Relaxed structures: Pm-3m TmMg(111) on I4/mcm FeSn2(110)

2 cells of TmMg(111) on 1 of FeSn2(110), with [10-1] along [001]; the film is strained by +1.3% and +0.3% in the plane and −0.1% along its normal. The learned potential PET-MAD placed the film on the substrate, for up to three pairs of terminations. DFT then relaxed up to 6 Å on each side of the interface, with the rest of the substrate held and the rest of the film rigid, and the same atoms of each slab alone.

The interface (12 Fe, 12 Mg, 24 Sn and 12 Tm atoms), relaxed in r2SCAN+rVV10:
60
Lattice="5.2975 0 0 0 9.2697 0 0 0 38.4" pbc="T T F"
Sn 2.649 0.824 6.573
Sn 2.649 3.811 6.573
Sn 0 5.458 6.573
Sn 0 8.446 6.573
Sn 0 2.317 8.066
Sn 2.649 6.952 8.066
Fe 1.324 0 8.89
Fe 3.973 0 8.89
Fe 1.324 4.635 8.89
Fe 3.973 4.635 8.89
Sn 2.649 2.317 9.714
Sn 0 6.952 9.714
Sn 0 0.824 11.207
Sn 0 3.811 11.207
Sn 2.649 5.458 11.207
Sn 2.649 8.446 11.207
Sn 2.649 2.317 12.701
Sn 0 6.952 12.701
Fe 1.324 0 13.525
Fe 3.973 0 13.525
Fe 1.324 4.635 13.525
Fe 3.973 4.635 13.525
Sn 0 2.318 14.348
Sn 2.649 6.953 14.348
Sn 2.649 3.791 15.827
Sn 0 8.426 15.826
Sn 2.649 0.839 15.853
Sn 0 5.473 15.853
Sn 0 2.319 17.32
Sn 2.649 6.953 17.319
Fe 1.32 4.626 18.121
Fe 3.977 4.626 18.122
Fe 1.328 9.26 18.122
Fe 3.969 9.26 18.122
Sn 2.649 2.623 19.303
Sn 0 7.255 19.302
Tm 0 1.455 20.249
Tm 2.648 6.089 20.249
Mg 0 4.56 20.996
Mg 2.649 9.195 20.995
Tm 2.648 3.045 22.361
Tm 0 7.68 22.36
Mg 0 1.472 23.4
Mg 2.648 6.107 23.4
Tm 0 4.552 24.341
Tm 2.648 9.187 24.341
Mg 2.648 2.984 25.493
Mg -0.001 7.619 25.493
Tm -0.001 1.439 26.57
Tm 2.648 6.074 26.57
Mg 0.005 4.521 27.618
Mg 2.654 9.156 27.618
Tm 2.653 2.969 28.784
Tm 0.004 7.604 28.784
Mg 0.007 1.419 30.016
Mg 2.656 6.054 30.016
Tm 0.006 4.5 30.803
Tm 2.655 9.135 30.803
Mg 2.655 2.943 31.84
Mg 0.007 7.578 31.84

The strained slab of Pm-3m TmMg(111) alone (12 Mg and 12 Tm atoms), relaxed in r2SCAN+rVV10:
24
Lattice="5.2975 0 0 0 9.2697 0 0 0 25.6" pbc="T T F"
Tm 0.003 1.855 7.079
Tm 2.652 6.486 7.079
Mg 2.652 0.281 8.015
Mg 0.003 4.916 8.018
Tm 2.653 3.366 9.043
Tm 0.004 8.002 9.043
Mg 0.005 1.808 10.206
Mg 2.654 6.442 10.205
Tm 2.655 0.229 11.247
Tm 0.006 4.864 11.248
Mg 2.655 3.3 12.322
Mg 0.007 7.935 12.322
Tm 0.007 1.756 13.4
Tm 2.655 6.39 13.4
Mg 2.661 0.203 14.447
Mg 0.012 4.838 14.447
Tm 2.66 3.285 15.613
Tm 0.011 7.92 15.613
Mg 0.015 1.736 16.845
Mg 2.663 6.371 16.845
Tm 2.662 0.182 17.632
Tm 0.013 4.817 17.632
Mg 2.663 3.26 18.669
Mg 0.014 7.895 18.669

The interface (12 Fe, 12 Mg, 24 Sn and 12 Tm atoms), relaxed in r2SCAN+rVV10:
60
Lattice="5.2975 0 0 0 9.2697 0 0 0 38.4" pbc="T T F"
Sn 2.649 0.824 6.507
Sn 2.649 3.811 6.507
Sn 0 5.458 6.507
Sn 0 8.446 6.507
Sn 0 2.317 8.001
Sn 2.649 6.952 8.001
Fe 1.324 0 8.824
Fe 3.973 0 8.824
Fe 1.324 4.635 8.824
Fe 3.973 4.635 8.824
Sn 2.649 2.317 9.648
Sn 0 6.952 9.648
Sn 0 0.824 11.142
Sn 0 3.811 11.142
Sn 2.649 5.458 11.142
Sn 2.649 8.446 11.142
Sn 2.649 2.317 12.636
Sn 0 6.952 12.636
Fe 1.324 0 13.459
Fe 3.973 0 13.459
Fe 1.324 4.635 13.459
Fe 3.973 4.635 13.459
Sn 0 2.321 14.312
Sn 2.649 6.955 14.311
Sn 2.649 0.843 15.772
Sn 2.649 3.789 15.767
Sn 0.001 5.477 15.772
Sn 0 8.424 15.767
Sn 0.001 2.337 17.357
Sn 2.65 6.97 17.352
Fe 1.318 4.609 18.043
Fe 3.981 4.608 18.043
Fe 1.333 9.242 18.041
Fe 3.965 9.243 18.042
Sn 2.651 2.428 19.19
Sn 0.003 7.064 19.185
Mg 0.002 1.06 20.147
Mg 2.654 5.712 20.149
Tm 0.006 4.255 20.751
Tm 2.651 8.904 20.777
Mg 2.658 2.735 22.167
Mg 0.005 7.359 22.162
Tm 0.009 1.175 23.303
Tm 2.655 5.822 23.305
Mg 0.007 4.269 24.191
Mg 2.658 8.906 24.204
Tm 2.657 2.699 25.346
Tm 0.008 7.334 25.346
Mg 0.008 1.154 26.424
Mg 2.657 5.789 26.424
Tm 0.007 4.237 27.522
Tm 2.656 8.872 27.522
Mg 2.661 2.688 28.627
Mg 0.012 7.323 28.627
Tm 0.016 1.137 29.77
Tm 2.664 5.772 29.77
Mg 0.021 4.22 30.797
Mg 2.669 8.855 30.797
Tm 2.667 2.669 31.802
Tm 0.018 7.304 31.802

The strained slab of Pm-3m TmMg(111) alone (12 Mg and 12 Tm atoms), relaxed in r2SCAN+rVV10:
24
Lattice="5.2975 0 0 0 9.2697 0 0 0 25.6" pbc="T T F"
Mg 0.013 1.28 6.997
Mg 2.662 5.914 6.997
Tm 0.013 4.37 8.14
Tm 2.662 9.005 8.14
Mg 2.662 2.809 8.795
Mg 0.013 7.444 8.795
Tm 0.013 1.26 10.036
Tm 2.662 5.895 10.036
Mg 0.014 4.34 11.237
Mg 2.662 8.975 11.237
Tm 2.663 2.779 12.203
Tm 0.014 7.414 12.203
Mg 0.014 1.234 13.281
Mg 2.663 5.869 13.281
Tm 0.013 4.317 14.379
Tm 2.662 8.952 14.379
Mg 2.667 2.769 15.484
Mg 0.018 7.404 15.484
Tm 0.021 1.218 16.627
Tm 2.67 5.853 16.627
Mg 0.026 4.301 17.654
Mg 2.675 8.936 17.654
Tm 2.673 2.749 18.659
Tm 0.024 7.384 18.659

The interface (12 Fe, 12 Mg, 24 Sn and 12 Tm atoms), relaxed in r2SCAN+rVV10:
60
Lattice="5.2975 0 0 0 9.2697 0 0 0 40.32" pbc="T T F"
Sn 2.649 0.824 6.687
Sn 2.649 3.811 6.687
Sn 0 2.317 8.181
Sn 2.649 6.952 8.181
Fe 1.324 0 9.005
Fe 3.973 0 9.005
Fe 1.324 4.635 9.005
Fe 3.973 4.635 9.005
Sn 2.649 2.317 9.828
Sn 0 6.952 9.828
Sn 0 0.824 11.322
Sn 0 3.811 11.322
Sn 2.649 5.458 11.322
Sn 2.649 8.446 11.322
Sn 2.649 2.317 12.816
Sn 0 6.952 12.816
Fe 1.324 0 13.64
Fe 3.973 0 13.64
Fe 1.324 4.635 13.64
Fe 3.973 4.635 13.64
Sn 0 2.317 14.463
Sn 2.649 6.952 14.463
Sn 2.649 0.842 15.927
Sn 0 8.424 15.933
Sn 2.649 3.81 15.969
Sn 0 5.48 15.952
Sn 0 2.311 17.424
Sn 2.649 6.937 17.581
Fe 1.349 0.037 18.177
Fe 3.949 0.037 18.177
Fe 1.261 4.603 18.276
Fe 4.037 4.603 18.277
Sn 2.649 2.269 19.2
Sn 0 6.979 19.204
Sn 0.001 0.734 20.478
Sn 0 3.674 20.606
Tm 2.649 8.243 20.606
Tm 0 6.265 22.112
Mg 2.649 4.481 22.15
Mg 5.296 9.165 23.129
Tm 0 3.11 23.746
Tm 2.648 7.294 24.028
Mg 2.649 1.254 24.727
Mg 0 5.987 25.201
Tm 2.649 4.339 25.919
Tm 0.001 9.094 26.138
Mg 0.001 2.857 27.134
Mg 2.65 7.492 27.134
Tm 2.65 1.313 28.212
Tm 0.001 5.947 28.212
Mg 2.655 4.395 29.259
Mg 0.006 9.03 29.259
Tm 0.006 2.842 30.425
Tm 2.655 7.477 30.425
Mg 2.658 1.293 31.657
Mg 0.009 5.928 31.657
Tm 2.657 4.374 32.444
Tm 0.008 9.009 32.444
Mg 0.008 2.817 33.481
Mg 2.657 7.452 33.481

The slab of I4/mcm FeSn2(110) alone (12 Fe and 24 Sn atoms), relaxed in r2SCAN+rVV10:
36
Lattice="5.2975 0 0 0 9.2697 0 0 0 28" pbc="T T F"
Sn 2.649 0.824 7.048
Sn 2.649 3.811 7.048
Sn 0 2.317 8.542
Sn 2.649 6.952 8.542
Fe 1.324 0 9.365
Fe 3.973 0 9.365
Fe 1.324 4.635 9.365
Fe 3.973 4.635 9.365
Sn 2.649 2.317 10.189
Sn 0 6.952 10.189
Sn 0 0.824 11.683
Sn 0 3.811 11.683
Sn 2.649 5.458 11.683
Sn 2.649 8.446 11.683
Sn 2.649 2.317 13.176
Sn 0 6.952 13.176
Fe 1.324 0 14
Fe 3.973 0 14
Fe 1.324 4.635 14
Fe 3.973 4.635 14
Sn 0 2.317 14.824
Sn 2.649 6.952 14.824
Sn 2.649 0.847 16.288
Sn 2.649 3.788 16.288
Sn 0 5.49 16.283
Sn 0 8.415 16.283
Sn 0 2.317 17.878
Sn 2.649 6.952 18.188
Fe 1.294 0.039 18.547
Fe 4.004 0.039 18.547
Fe 1.294 4.596 18.547
Fe 4.003 4.596 18.547
Sn 2.649 2.317 19.737
Sn 0 6.952 19.771
Sn 0 0.654 20.897
Sn 0 3.98 20.897
